Relaxed structures: amorphous SiO2/HfO2 with an oxide layer of 75% Ga and 25% Ac

Each slab has the added oxide between SiO2 below and HfO2 above. Learned potentials melted, quenched and relaxed it. DFT then relaxed only its middle, for up to 12 steps.

A slab (Ac2Ga6Hf24O108Si24), relaxed in r2SCAN:
164
Lattice="10.5 0 0 0 10.5 0 0 0 29" pbc="T T F"
O 7.79 6.24 5.282
O 4.939 6.402 5.334
O 10.41 6.859 5.272
O 6.233 4.165 5.507
O 9.533 4.225 5.613
O 0.733 9.463 5.644
O 2.525 7.428 5.657
O 2.498 0.951 5.822
Si 6.339 5.727 5.837
O 10.414 1.648 5.929
O 7.831 2.153 5.904
Si 9.263 5.832 5.865
Si 0.988 7.881 5.993
O 5.089 1.95 6.066
Si 1.001 0.464 6.27
Si 9.294 2.764 6.338
Si 6.422 2.822 6.375
Si 3.802 6.824 6.449
Si 3.625 1.691 6.734
O 2.949 3.075 7.221
O 6.349 5.993 7.444
O 4.55 7.909 7.414
O 3.467 5.588 7.482
O 9.305 6.053 7.489
O 0.857 7.606 7.595
O 1.061 4.887 7.832
O 0.977 0.293 7.876
O 7.126 8.416 7.919
O 3.947 0.714 7.967
O 9.174 3.035 7.962
O 6.599 3.22 7.962
Si 2.572 4.368 8.095
Si 5.906 7.375 8.149
Si 0.24 6.236 8.225
O 9.079 9.995 8.607
O 6.504 0.295 8.712
Si 7.905 3.385 8.939
Si 7.565 9.588 8.938
Si 4.961 0.458 9.23
Si 0.024 10.448 9.19
O 2.825 4.234 9.663
O 8.206 4.728 9.829
O 10.424 6.23 9.797
O 5.64 7.238 9.757
O 7.637 2.218 10.032
O 0.537 9.201 10.13
O 4.847 1.746 10.206
O 4.715 9.634 10.169
O 10.354 1.102 10.328
O 7.705 8.876 10.339
O 0.04 3.692 10.503
Si 9.631 5.022 10.568
Si 5.174 8.259 10.942
Si 2.574 3.865 11.204
O 1.865 2.377 11.335
Si 0.055 2.309 11.444
Si 7.65 1.976 11.623
Si 0.398 8.926 11.722
Si 4.795 2.23 11.754
O 4.043 3.67 11.866
O 4.088 7.625 11.907
Si 7.794 9.325 11.862
O 7.563 0.401 12.021
O 9.013 2.617 12.102
O 1.816 4.991 12.074
O 9.68 5.53 12.12
O 0.955 7.476 12.137
O 6.3 2.588 12.32
O 6.364 8.555 12.257
O 9.326 8.987 12.324
Si 0.668 5.983 12.637
O 1.397 9.839 12.602
O 4.048 1.16 12.672
Ga 2.232 0.98 12.855
O 0.465 1.774 13.049
Ga 4.899 7.581 13.575
O 5.645 6.1 14.134
O 0.794 6.048 14.244
O 2.293 0.732 14.716
Ga 10.225 1.84 14.748
O 4.008 8.642 14.68
O 8.771 2.93 14.911
Ac 1.869 8.812 15.035
O 3.114 3.976 15.082
Ac 5.526 4.135 15.119
Ga 2.606 2.267 15.599
O 0.852 2.969 15.738
Hf 1.459 4.976 15.79
O 10.338 0.376 15.959
O 2.568 6.525 16.479
Hf 8.609 3.814 16.628
O 4.006 1.831 16.692
O 7.245 5.293 16.725
O 6.804 2.505 16.759
O 10.173 5.256 16.768
O 1.886 9.743 17.827
Hf 10.482 0.532 17.891
O 9.065 2.064 17.893
O 4.836 4.805 17.943
Hf 7.051 1.063 17.979
O 1.842 4.432 18.007
O 8.53 10.058 18.015
O 1.59 1.77 18.112
Hf 3.389 0.812 18.199
O 5.319 10.402 18.157
Hf 3.201 5.944 18.275
Ga 7.349 5.969 18.484
O 8.678 4.489 18.635
Ga 10.364 5.733 18.581
O 9.014 6.995 18.846
O 1.295 6.899 18.989
O 6.66 7.694 18.998
O 3.733 7.699 19.176
Hf 8.53 8.781 19.55
O 3.673 2.291 19.558
O 6.882 2.301 19.553
Hf 1.734 3.218 19.618
Hf 5.204 3.731 19.576
Hf 1.858 8.682 19.569
Hf 5.264 8.966 19.61
Hf 8.906 2.997 19.824
O 10.469 9.611 19.781
O 0.069 1.974 20.03
O 0.107 4.611 20.113
O 3.425 4.812 20.135
O 6.694 5.041 20.087
O 3.425 10.066 20.082
O 6.991 10.027 20.169
O 1.711 3.628 21.746
O 5.209 3.627 21.746
O 8.71 3.627 21.747
O 1.708 8.877 21.747
O 5.21 8.877 21.749
O 8.71 8.877 21.749
O 1.711 0.903 21.942
O 5.212 0.902 21.941
O 8.709 0.901 21.946
O 1.713 6.153 21.939
O 5.209 6.152 21.942
O 8.71 6.151 21.945
Hf 3.461 5.038 22.231
Hf 6.959 5.039 22.23
Hf 10.461 5.039 22.23
Hf 3.46 10.289 22.231
Hf 6.96 10.288 22.235
Hf 10.46 10.288 22.233
Hf 1.712 2.375 23.329
Hf 5.211 2.373 23.329
Hf 8.71 2.374 23.331
Hf 1.712 7.623 23.329
Hf 5.21 7.623 23.331
Hf 8.711 7.623 23.331
O 3.46 3.666 23.702
O 6.956 3.665 23.701
O 10.461 3.665 23.7
O 3.456 8.916 23.701
O 6.96 8.916 23.706
O 10.46 8.913 23.704
O 3.462 1.226 23.755
O 6.959 1.226 23.76
O 10.461 1.226 23.756
O 3.461 6.475 23.758
O 6.959 6.476 23.755
O 10.463 6.473 23.755

A slab (Ac2Ga6Hf24O108Si24), relaxed in r2SCAN:
164
Lattice="10.5 0 0 0 10.5 0 0 0 29" pbc="T T F"
O 7.074 5.351 5.38
O 8.519 3.264 5.451
O 4.987 6.878 5.54
O 9.658 9.838 5.571
O 0.181 1.954 5.719
O 0.359 4.674 5.732
O 10.15 7.222 5.742
O 5.812 2.971 5.818
O 2.232 6.563 5.81
O 7.643 7.976 5.821
O 3.707 4.437 5.855
Si 7.146 3.866 6.048
Si 6.57 6.749 6.03
Si 9.993 3.36 6.142
Si 3.713 6.039 6.203
Si 9.18 8.419 6.247
Si 0.732 6.16 6.311
Si 0.029 0.477 6.371
O 3.584 1.677 6.463
Si 4.358 3.107 6.552
O 1.559 10.446 6.579
O 6.299 9.667 7.237
Si 2.772 0.63 7.421
O 6.54 6.491 7.619
O 7.267 3.893 7.673
O 9.779 0.637 7.815
O 9.819 3.483 7.754
O 3.912 6.239 7.807
O 0.684 6.24 7.941
O 9.44 8.628 7.866
O 3.672 9.899 8.023
O 4.418 3.445 8.122
Si 5.253 9.664 8.337
O 2.139 1.494 8.65
Si 8.556 4.02 8.628
Si 5.299 6.483 8.63
Si 9.726 9.904 8.892
O 8.817 5.601 8.951
Si 10.309 6.167 9.309
O 5.031 7.992 9.264
Si 4.633 3.807 9.672
O 5.361 5.288 9.731
O 8.44 10.07 9.843
O 0.541 10.257 9.824
O 5.535 10.183 9.881
O 8.592 3.115 9.977
Si 1.475 1.075 10.066
O 3.115 3.852 10.233
O 0.7 5.122 10.176
O 10.025 7.454 10.294
O 5.477 2.666 10.48
O 0.765 2.609 10.607
Si 5.225 8.832 10.732
Si 1.7 4.116 10.916
Si 9.588 2.778 11.215
O 2.436 0.764 11.282
Si 8.458 10.493 11.401
O 6.325 7.974 11.458
O 3.947 9.125 11.637
O 9.459 1.241 11.653
O 7.009 0.577 11.847
Si 5.92 1.864 11.836
Si 9.559 7.637 11.874
O 9.049 9.193 12.173
Si 3.422 0.015 12.347
O 9.6 3.898 12.301
O 8.315 6.699 12.338
O 1.93 4.488 12.424
O 4.659 1.076 12.518
O 5.92 5.565 12.699
Si 6.724 6.947 12.691
O 6.555 2.854 12.916
O 0.269 7.287 12.853
Ga 1.474 5.89 13.479
O 2.783 10.135 13.733
Ga 9.348 4.043 14.137
Ga 6.082 4.391 14.093
O 2.693 7.001 14.108
O 6.524 7.747 14.059
O 9.227 2.225 14.507
O 0.252 5.132 14.711
Ga 2.881 8.641 14.817
O 7.775 4.628 14.944
Ac 6.757 1.321 14.996
O 5.122 3.117 15.153
O 5 5.594 15.444
Ac 10.019 7.501 15.414
O 4.538 8.871 15.744
Hf 5.951 7.305 15.931
Ga 9.81 1.501 16.018
O 1.468 8.907 15.977
O 8.562 0.132 16.092
O 7.856 7.946 16.258
Hf 4.942 4.125 16.913
O 9.897 3.184 17.138
O 6.757 3.01 17.151
O 2.347 6.017 17.217
O 6.331 0.378 17.344
O 0.288 0.808 17.337
O 2.979 3.457 17.321
O 2.984 0.576 17.447
O 9.877 5.803 17.388
O 6.551 5.68 17.465
Hf 1.176 4.456 17.628
Hf 4.569 9.827 17.646
Hf 8.22 4.417 17.718
O 9.905 8.717 17.684
Hf 7.92 9.377 17.709
O 5.91 8.263 17.926
Hf 1.336 9.564 17.91
O 3.206 8.586 18.285
Hf 6.541 1.766 18.927
Hf 3.04 1.95 18.911
O 4.866 2.915 18.865
Hf 10.07 1.782 19.011
Hf 2.801 6.788 18.985
Hf 9.831 7.067 19.042
O 1.216 2.947 19.088
O 8.286 2.896 19.143
Ga 6.471 6.77 19.11
O 8.026 7.965 19.211
O 8.276 0.338 19.269
O 1.109 8.027 19.293
O 4.758 0.387 19.434
O 1.14 5.489 19.422
O 4.682 5.956 19.357
O 1.208 0.392 19.518
O 8.272 5.493 19.451
O 2.954 1.513 21.087
O 6.459 1.51 21.087
O 9.957 1.513 21.09
O 2.954 6.764 21.089
O 6.459 6.761 21.084
O 9.96 6.761 21.084
O 2.958 4.235 21.283
O 6.457 4.233 21.277
O 9.958 4.233 21.286
O 2.957 9.486 21.286
O 6.458 9.482 21.28
O 9.957 9.484 21.281
Hf 1.206 0.1 21.573
Hf 4.708 0.098 21.569
Hf 8.208 0.1 21.571
Hf 1.208 5.35 21.572
Hf 4.708 5.349 21.568
Hf 8.208 5.348 21.567
Hf 2.957 2.762 22.672
Hf 6.457 2.763 22.67
Hf 9.957 2.762 22.676
Hf 2.956 8.012 22.674
Hf 6.458 8.011 22.67
Hf 9.957 8.011 22.67
O 1.207 1.467 23.047
O 4.707 1.466 23.041
O 8.208 1.467 23.046
O 1.205 6.717 23.047
O 4.709 6.715 23.042
O 8.209 6.717 23.04
O 1.208 3.91 23.1
O 4.708 3.908 23.095
O 8.204 3.91 23.097
O 1.204 9.16 23.098
O 4.708 9.157 23.096
O 8.206 9.159 23.097

A slab (Ac2Ga6Hf24O108Si24), relaxed in r2SCAN:
164
Lattice="10.5 0 0 0 10.5 0 0 0 29" pbc="T T F"
O 1.726 0.815 5.332
O 8.563 4.352 5.385
O 4.494 1.259 5.53
O 8.873 7.211 5.465
O 9.904 9.843 5.453
O 7.326 1.817 5.656
O 9.898 2.016 5.69
O 2.766 3.223 5.713
O 5.592 3.574 5.937
Si 0.227 0.651 5.994
Si 2.967 1.622 6.024
Si 8.208 5.837 6.041
O 6.58 5.995 5.994
Si 8.563 2.838 6.071
Si 5.797 2.002 6.198
O 1.761 5.754 6.218
Si 9.53 8.482 6.28
Si 2.728 4.519 6.667
Si 5.654 4.928 6.802
O 0.451 7.987 6.834
O 4.114 5.325 6.928
Si 1.43 6.865 7.369
O 8.553 8.902 7.494
O 0.432 0.506 7.609
O 2.876 1.287 7.618
O 8.64 5.703 7.612
O 8.455 3.114 7.685
O 5.712 1.647 7.769
O 2.737 7.598 7.999
O 2.188 3.916 8.082
O 6.353 4.644 8.249
Si 7.969 4.474 8.459
Si 1.719 0.686 8.593
O 0.811 6.047 8.621
O 6.681 10.021 8.912
Si 8.082 9.222 8.991
Si 5.907 0.902 9.178
O 2.347 9.802 9.204
Si 3.151 8.37 9.334
Si 1.526 4.778 9.363
O 7.471 7.781 9.472
O 4.781 8.286 9.605
O 1.378 1.629 9.878
O 4.542 0.535 10.002
O 8.202 4.456 10.038
O 9.119 9.913 10.024
O 6.688 1.883 10.206
O 0.206 4.416 10.272
Si 6.077 7.487 10.281
O 2.731 4.837 10.379
O 5.724 5.968 10.465
O 2.505 7.655 10.63
Si 9.378 4.934 11.035
Si 1.424 1.472 11.503
O 9.057 6.489 11.468
Si 4.269 0.209 11.588
Ac 4.605 4.353 11.552
Si 9.288 10.299 11.614
O 6.656 7.939 11.812
O 0.278 0.383 11.897
Si 6.827 1.733 11.852
O 2.934 1.066 11.954
O 8.232 0.929 12.096
Si 3.032 7.867 12.139
O 3.994 9.205 12.103
O 5.607 0.709 12.346
O 1.246 2.86 12.322
Si 8.169 7.554 12.328
O 6.555 3.133 12.509
O 9.447 4.168 12.468
O 9.033 8.932 12.466
O 3.91 6.613 12.731
O 1.758 8.115 13.07
Si 0.32 3.827 13.254
O 1.083 5.14 13.79
O 7.844 6.928 13.829
Ga 1.422 6.859 14.294
O 10.418 2.916 14.546
Ac 5.318 6.59 14.655
O 5.19 4.33 15.137
O 10.47 7.651 15.182
Ga 8.86 6.762 15.343
O 2.766 7.058 15.531
O 4.765 1.268 16.084
O 4.864 8.409 16.129
O 1.817 0.993 16.225
Hf 0.196 2.057 16.2
Ga 5.457 2.977 16.189
O 8.78 5.2 16.225
Ga 10.072 9.086 16.336
O 8.346 8.27 16.408
Ga 5.244 10.093 16.446
O 9.517 0.401 16.461
Hf 3.029 7.882 17.267
O 1.055 9.069 17.496
O 6.763 2.989 17.618
Hf 3.03 1.338 17.727
O 9.35 2.692 17.716
O 1.484 3.106 17.686
O 4.123 3.116 17.664
O 4.179 6.158 17.654
O 6.804 6.354 17.836
O 3.732 9.927 17.786
O 6.544 10.136 17.796
O 1.664 6.291 17.896
Hf 8.193 4.775 18.028
Hf 2.923 4.695 18.233
Ga 7.899 8.013 18.205
Hf 8.261 0.917 18.259
O 9.194 6.746 18.602
O 9.03 9.511 18.707
Hf 5.456 6.386 19.316
O 4.253 8.062 19.347
Hf 0.431 9.866 19.318
O 4.446 1.218 19.427
Hf 0.252 2.864 19.352
Hf 5.572 2.928 19.371
O 9.684 4.529 19.441
Hf 0.388 6.299 19.409
Hf 5.261 9.81 19.411
O 1.725 1.033 19.452
O 9.727 1.134 19.642
O 4.341 4.622 19.689
O 6.991 1.278 19.827
O 6.906 4.591 19.807
O 6.792 8.19 19.772
O 1.668 4.56 19.863
O 1.293 8.121 19.915
O 0.476 2.875 21.48
O 5.726 2.876 21.486
O 0.474 6.377 21.481
O 5.724 6.378 21.486
O 0.474 9.875 21.481
O 5.723 9.876 21.487
O 3.005 2.876 21.679
O 8.253 2.877 21.683
O 3.003 6.376 21.68
O 8.251 6.379 21.684
O 3.002 9.877 21.68
O 8.251 9.877 21.683
Hf 1.891 1.127 21.964
Hf 7.14 1.127 21.971
Hf 1.892 4.625 21.964
Hf 7.142 4.627 21.97
Hf 1.89 8.126 21.964
Hf 7.138 8.128 21.973
Hf 4.477 2.875 23.07
Hf 9.729 2.876 23.068
Hf 4.474 6.375 23.07
Hf 9.727 6.377 23.067
Hf 4.474 9.876 23.071
Hf 9.727 9.876 23.067
O 0.522 1.127 23.435
O 5.771 1.126 23.443
O 0.523 4.624 23.435
O 5.771 4.626 23.44
O 0.522 8.127 23.438
O 5.77 8.126 23.445
O 3.329 1.127 23.493
O 8.582 1.127 23.496
O 3.331 4.626 23.494
O 8.583 4.629 23.495
O 3.329 8.126 23.492
O 8.582 8.128 23.496

A slab (Ac2Ga6Hf24O108Si24), relaxed in r2SCAN:
164
Lattice="10.5 0 0 0 10.5 0 0 0 29" pbc="T T F"
O 9.453 1.031 5.328
O 2.692 1.472 5.341
O 0.976 9.902 5.32
O 9.105 8.671 5.527
O 3.424 9.337 5.513
O 3.265 4.152 5.563
O 4.354 6.725 5.586
O 8.498 3.562 5.71
Si 9.963 10.041 5.84
Si 2.359 10.477 5.935
O 0.69 3.065 5.958
O 5.934 4.643 5.998
Si 9.647 2.476 6.123
Si 2.338 2.895 6.091
O 8.193 6.123 6.054
Si 4.397 5.188 6.201
Si 4.208 8.184 6.333
Si 7.524 4.675 6.438
O 5.645 8.907 6.612
Si 8.807 7.499 6.66
O 10.143 7.243 7.523
O 9.979 10.101 7.462
O 2.252 0.192 7.567
O 2.799 2.696 7.647
O 9.347 2.107 7.686
O 3.351 7.867 7.686
O 7.481 0.161 7.814
O 3.961 5.355 7.769
O 7.769 8.031 7.767
Si 6.704 9.219 7.797
O 7.533 4.379 8.024
Si 9.003 0.622 8.243
Si 2.952 1.328 8.512
Si 3.072 6.487 8.522
O 1.5 6.109 8.655
O 4.458 0.77 8.776
Si 0.307 7.232 8.994
O 5.904 9.012 9.203
O 6.73 2.346 9.373
Si 7.259 3.905 9.521
O 1.126 8.467 9.743
O 9.175 0.58 9.825
O 2.047 1.551 9.796
Si 5.354 1.654 9.837
O 3.693 5.932 10.024
O 9.539 6.997 9.992
O 4.409 2.972 10.146
O 6.129 4.842 10.235
O 8.588 3.776 10.407
Si 4.548 4.618 10.569
Si 6.166 9.317 10.752
Ga 8.975 1.973 10.937
O 5.839 0.487 10.959
O 7.68 8.847 11.141
Si 1.501 1.599 11.304
Si 1.14 8.979 11.321
Si 8.919 7.727 11.361
O 0.172 2.472 11.519
O 1.258 0.047 11.642
O 5.104 8.622 11.74
O 2.456 8.341 12.04
O 10.218 8.533 11.955
O 4.17 4.472 12.142
O 2.634 2.263 12.233
O 8.482 6.572 12.329
O 7.995 2.018 12.447
Ac 9.322 4.473 12.842
Si 3.875 8.5 12.82
Si 3.298 3.465 13.078
Ac 6.394 1.005 13.72
O 4.022 9.851 13.746
O 2.132 4.358 13.791
O 4.069 7.201 13.758
O 4.303 2.616 14.076
O 7.483 4.598 14.285
O 9.046 2.697 15.081
O 10.351 5.323 15.311
Si 7.735 3.612 15.478
Ga 1.659 4.888 15.461
Hf 4.227 6.699 15.637
Ga 3.795 10.063 15.583
O 6.476 2.66 15.841
O 5.445 0.318 15.907
O 4.417 4.748 15.904
O 0.607 0.431 16.051
Ga 9.616 1.33 16.119
Hf 4.264 2.794 16.108
O 8.096 0.347 16.251
O 5.862 7.439 16.313
O 3.198 8.478 16.287
O 3.053 1.011 16.436
O 2.178 3.454 16.493
Si 9.454 5.608 16.632
O 2.288 6.222 16.651
O 8.284 4.42 16.845
O 8.643 6.972 16.771
Hf 6.66 0.698 17.504
Hf 1.556 0.577 17.765
O 5.095 2.237 17.934
O 0 5.419 17.918
Hf 7.02 7.438 17.885
O 0.004 2.207 17.977
Hf 2.133 7.848 17.967
O 0.533 9.148 18.003
O 6.144 9.317 18.235
O 6.264 5.592 18.284
O 7.649 2.256 18.434
Hf 1.742 3.874 18.412
Ga 7.152 4.007 18.641
O 2.996 9.664 18.628
O 2.508 2.093 18.895
O 3.68 7.221 19.068
O 8.57 0.121 19.185
O 3.513 4.41 19.203
O 8.699 7.477 19.363
Hf 9.35 1.983 19.596
Ga 4.822 5.756 19.566
Hf 4.684 9.122 19.617
Hf 9.897 9.191 19.631
Hf 4.337 2.409 19.736
O 8.702 4.109 19.684
Hf 9.767 5.798 19.823
O 0.484 0.483 20.011
O 5.257 0.556 20.039
O 0.772 7.399 19.966
O 5.926 7.452 20.017
O 5.833 3.889 20.063
O 0.697 4.137 20.084
O 2.483 2.237 21.63
O 7.733 2.236 21.631
O 2.482 5.731 21.628
O 7.732 5.733 21.633
O 2.481 9.236 21.625
O 7.73 9.234 21.63
O 5.204 2.232 21.82
O 10.455 2.24 21.826
O 5.204 5.729 21.825
O 10.453 5.735 21.824
O 5.203 9.23 21.822
O 10.453 9.236 21.826
Hf 1.069 0.487 22.112
Hf 6.32 0.482 22.112
Hf 1.072 3.987 22.114
Hf 6.322 3.981 22.113
Hf 1.067 7.485 22.109
Hf 6.318 7.481 22.113
Hf 3.736 2.231 23.213
Hf 8.985 2.236 23.217
Hf 3.733 5.729 23.214
Hf 8.985 5.733 23.217
Hf 3.731 9.23 23.211
Hf 8.982 9.234 23.216
O 2.439 0.482 23.585
O 4.88 0.481 23.635
O 7.688 0.485 23.588
O 10.13 0.486 23.637
O 2.441 3.985 23.589
O 4.883 3.978 23.638
O 7.691 3.984 23.589
O 10.133 3.987 23.642
O 2.437 7.486 23.581
O 4.878 7.479 23.637
O 7.687 7.487 23.588
O 10.129 7.483 23.638

A slab (Ac2Ga6Hf24O108Si24), relaxed in r2SCAN:
164
Lattice="10.5 0 0 0 10.5 0 0 0 29" pbc="T T F"
O 9.097 1.572 5.261
O 8.231 4.339 5.35
O 7.171 6.848 5.351
O 8.261 9.441 5.407
O 0.413 10.182 5.65
Si 9.341 0.075 5.912
O 5.529 4.785 6.022
Si 7.1 5.345 6.032
Si 7.196 8.347 6.039
O 3.192 10.084 6.002
Si 8.939 3.014 6.053
O 5.653 8.899 6.057
O 5.599 0.946 6.236
O 2.897 3.779 6.474
O 10.487 3.394 6.564
Si 4.717 10.113 6.622
Si 1.708 10.411 6.634
O 1.726 1.472 7.073
O 7.702 2.66 7.077
Si 1.526 3.075 7.138
Si 4.393 4.19 7.08
Si 6.295 1.896 7.374
O 9.164 0.213 7.53
O 7.541 5.536 7.591
O 7.702 8.119 7.569
O 5.116 2.912 7.776
O 1.435 9.415 7.89
O 4.487 10.1 8.231
O 4.138 5.215 8.313
Si 7.386 6.855 8.535
O 3.351 7.668 8.511
O 6.744 0.899 8.565
O 1.603 3.578 8.671
Si 2.996 9.233 8.695
Si 8.28 0.438 8.85
O 5.848 6.997 9.034
Si 4.325 6.558 9.169
O 8.563 6.8 9.628
O 8.962 1.648 9.686
O 0.564 5.84 9.808
Si 1.108 4.338 9.998
O 7.995 9.722 9.952
O 0.25 8.335 10.233
O 2.668 9.552 10.23
Si 9.988 6.916 10.416
O 10.393 3.542 10.647
O 4.196 6.503 10.786
Si 9.107 2.668 10.903
O 2.364 4.228 11
Si 1.303 9.234 11.091
O 7.846 3.639 11.151
O 0.572 0.176 11.281
O 4.029 2.159 11.325
Si 7.114 9.488 11.321
O 6.382 8.021 11.407
O 6.069 0.242 11.452
Si 5.357 6.811 11.9
Si 2.874 3.092 12.015
O 9.623 6.712 11.978
O 6.143 5.36 12.143
Si 5.152 1.36 12.198
O 9.439 1.886 12.329
O 1.641 2.178 12.532
Si 6.931 3.979 12.45
O 1.658 8.62 12.515
Si 0.425 1.122 12.57
O 8.12 9.51 12.635
O 6.188 2.533 12.733
Ga 8.953 7.877 13.155
O 3.488 3.832 13.325
O 4.648 7.299 13.25
O 4.454 0.657 13.457
O 7.8 4.085 13.837
O 0.206 0.415 13.985
O 7.56 7.144 14.223
Ac 8.215 1.09 14.511
O 1.199 4.554 14.453
Si 2.706 3.98 14.761
O 9.78 8.226 14.762
Ac 1.666 8.861 14.773
Ga 5.362 7.462 14.881
Ga 7.581 5.456 15.014
Ga 3.969 1.315 15.072
O 2.613 2.5 15.421
Ga 10.458 4.133 15.614
O 3.443 5.007 15.738
O 5.973 5.896 15.734
Ga 8.079 8.35 15.742
O 6.234 8.937 15.676
O 5.427 2.129 15.843
O 9.669 2.517 15.952
O 3.457 10.287 15.968
O 9.135 5.35 16.069
O 3.84 7.642 16.075
O 8.734 10.039 16.377
Hf 4.512 5.686 17.235
Hf 4.644 9.239 17.197
O 0.717 4.301 17.496
O 8.356 7.571 17.464
O 5.88 0.38 17.744
O 0.683 0.455 17.701
Hf 5.025 2.387 17.746
O 6.073 4.218 17.682
O 0.412 7.693 17.77
Hf 10.096 2.299 17.912
O 5.487 7.48 17.943
Hf 9.667 5.927 18.01
Hf 9.681 9.47 18.046
O 3.641 3.881 18.181
O 8.906 3.832 18.511
O 8.793 1.031 18.625
O 3.003 9.166 18.647
O 3.553 1.383 18.689
O 2.954 6.169 18.67
Hf 1.979 4.316 19.115
Hf 2.006 0.453 19.225
Hf 7.027 0.38 19.348
Hf 7.138 4.286 19.346
Hf 6.956 7.579 19.255
Hf 1.804 7.661 19.256
O 8.281 9.214 19.427
O 8.328 6.031 19.456
O 0.945 2.427 19.563
O 6.199 2.354 19.625
O 0.595 5.85 19.707
O 5.807 9.292 19.846
O 0.596 9.36 19.803
O 5.855 5.819 19.851
O 1.819 0.593 21.412
O 7.071 0.601 21.419
O 1.821 4.097 21.413
O 7.071 4.091 21.419
O 1.821 7.595 21.417
O 7.07 7.595 21.418
O 4.543 0.596 21.608
O 9.792 0.595 21.608
O 4.543 4.094 21.611
O 9.793 4.096 21.61
O 4.544 7.594 21.612
O 9.792 7.596 21.611
Hf 0.407 2.346 21.894
Hf 5.661 2.345 21.904
Hf 0.408 5.846 21.899
Hf 5.657 5.844 21.901
Hf 0.408 9.345 21.898
Hf 5.658 9.347 21.899
Hf 3.071 0.594 22.997
Hf 8.324 0.595 23.002
Hf 3.071 4.093 23
Hf 8.323 4.094 23.003
Hf 3.072 7.594 23.001
Hf 8.322 7.595 23.002
O 1.777 2.346 23.367
O 4.219 2.343 23.426
O 7.028 2.348 23.381
O 9.472 2.344 23.423
O 1.777 5.846 23.375
O 4.219 5.843 23.426
O 7.028 5.846 23.374
O 9.47 5.845 23.425
O 1.777 9.349 23.372
O 4.218 9.345 23.423
O 7.028 9.349 23.372
O 9.47 9.345 23.425

A slab (Ac2Ga6Hf24O108Si24), relaxed in r2SCAN:
164
Lattice="10.5 0 0 0 10.5 0 0 0 29" pbc="T T F"
O 8.393 4.509 5.174
O 8.244 7.063 5.164
O 7.973 9.884 5.248
O 0.347 5.81 5.385
O 7.394 2.097 5.516
O 5.726 4.216 5.649
O 3.001 4.612 5.678
Si 9.213 5.822 5.7
O 9.852 1.128 5.852
Si 8.248 0.815 6.024
Si 7.237 3.66 5.952
Si 8.273 8.459 6.005
O 0.649 3.451 6.096
Si 1.443 4.853 6.188
O 4.195 2.248 6.285
Si 4.308 3.884 6.372
O 9.821 8.393 6.442
Si 0.405 1.994 6.732
O 1.873 1.411 6.983
O 9.158 5.789 7.327
O 1.326 9.439 7.252
Si 3.43 1.327 7.373
O 7.431 8.527 7.421
O 3.8 10.243 7.477
O 7.784 0.582 7.578
O 7.485 3.846 7.565
O 1.698 5.361 7.719
Si 0.031 8.687 7.845
O 4.382 4.26 7.976
O 3.086 7.684 8.039
O 10.147 2.132 8.128
Si 2.68 9.255 8.1
Si 8.338 4.94 8.423
Si 7.905 9.722 8.459
Si 1.965 6.646 8.658
O 0.535 7.417 8.715
O 3.798 1.893 8.845
O 9.495 9.501 8.789
Si 4.306 3.355 9.289
O 7.267 5.699 9.417
O 9.06 4.022 9.507
Si 9.854 2.635 9.637
O 2.532 9.53 9.683
O 7.253 10.102 9.9
O 5.742 3.514 9.952
O 2.537 6.394 10.152
O 3.135 3.735 10.329
O 9.19 1.383 10.411
O 0.59 3.293 10.447
Si 6.319 4.937 10.527
O 1.862 1.228 10.676
O 5.066 5.908 10.801
Si 1.991 2.793 10.959
Si 7.935 0.564 11.071
Si 2.219 10.224 11.075
Si 3.686 6.586 11.303
O 4.099 8.146 11.618
O 6.977 1.739 11.651
O 6.991 4.432 11.91
O 1.133 9.43 11.924
O 3.506 0.054 12.135
O 8.348 10.09 12.319
O 2.422 2.889 12.549
Si 7.326 2.992 12.646
O 3.13 6.045 12.701
Si 4.391 9.232 12.779
O 8.953 2.963 12.89
O 0.529 4.745 12.894
O 5.843 9.883 12.88
Ga 2.248 4.647 13.354
O 7.174 7.793 13.408
Si 7.328 9.391 13.423
Ga 3.002 1.45 13.493
Si 9.739 4.194 13.656
Ga 0.888 9.497 13.7
O 8.695 5.362 13.878
O 6.591 2.824 14.059
O 3.755 8.892 14.216
O 1.813 0.398 14.399
O 5.224 5.285 14.434
Hf 7.056 6.171 14.589
O 10.281 8.607 14.645
O 4.107 1.714 14.862
O 7.632 9.944 14.924
O 10.202 3.511 15.095
O 2.716 4.259 15.081
Hf 5.266 3.559 15.517
O 0.966 6.194 15.863
Ac 3.547 6.716 15.899
Hf 3.483 10.385 15.876
Ga 1.058 4.383 15.987
O 8.278 7.121 15.994
Ga 10.09 7.371 15.972
O 7.123 4.51 16.103
O 5.911 7.184 16.21
Ac 8.423 2.017 16.301
O 5.23 9.894 16.547
Hf 6.985 8.942 16.638
O 2.368 8.89 16.671
O 5.944 2.148 16.849
O 4.72 4.787 17.212
O 0.559 0.977 17.283
O 3.117 0.828 17.6
O 10.129 8.251 17.626
O 1.193 3.782 17.664
Hf 7.051 5.823 17.709
O 7.742 0.035 17.799
Hf 0.973 9.718 17.949
Ga 1.93 2.148 18.264
O 8.866 5.369 18.345
O 7.296 7.779 18.293
Hf 5.112 1.264 18.437
O 9.024 2.435 18.623
O 3.795 2.809 18.906
O 3.533 6.703 18.896
Hf 10.261 4.159 19.23
Hf 4.273 4.776 19.19
O 5.002 9.783 19.191
O 6.039 5.572 19.458
Hf 8.91 8.04 19.452
O 10.058 9.938 19.518
Hf 8.356 0.788 19.579
O 6.452 2.029 19.647
O 2.052 9.399 19.693
O 0.865 5.719 19.815
Hf 3.791 8.457 19.766
O 1.109 2.48 19.856
O 7.761 9.325 20.426
O 8.163 6.747 20.836
O 10.405 7.864 21.03
O 9.852 3.78 21.187
O 4.749 4.243 21.323
O 7.38 0.862 21.432
O 7.277 4.308 21.442
O 4.817 7.713 21.447
Hf 0.674 9.773 21.397
O 4.767 0.863 21.483
O 10.087 0.966 21.461
Hf 1.325 6.332 21.649
O 1.995 4.336 21.666
Hf 6.257 2.59 21.819
Hf 6.363 6.123 21.849
Hf 0.925 2.534 21.926
O 2.067 0.677 21.99
O 2.089 8.28 22.196
Hf 6.164 9.802 22.162
Hf 8.938 7.544 22.52
O 6.962 8.071 22.651
Hf 8.849 4.236 22.844
O 10.242 5.969 22.856
Hf 8.717 0.923 22.997
Hf 3.543 4.339 22.968
O 9.677 9.444 22.959
Hf 3.642 1.059 23.13
Hf 3.783 7.685 23.105
O 7.611 2.675 23.327
O 7.812 5.91 23.346
O 4.89 2.66 23.359
O 4.968 5.951 23.368
O 2.513 6.094 23.41
O 10.086 2.593 23.479
O 2.412 2.669 23.531
O 4.344 9.64 23.554
O 7.101 10.48 23.737
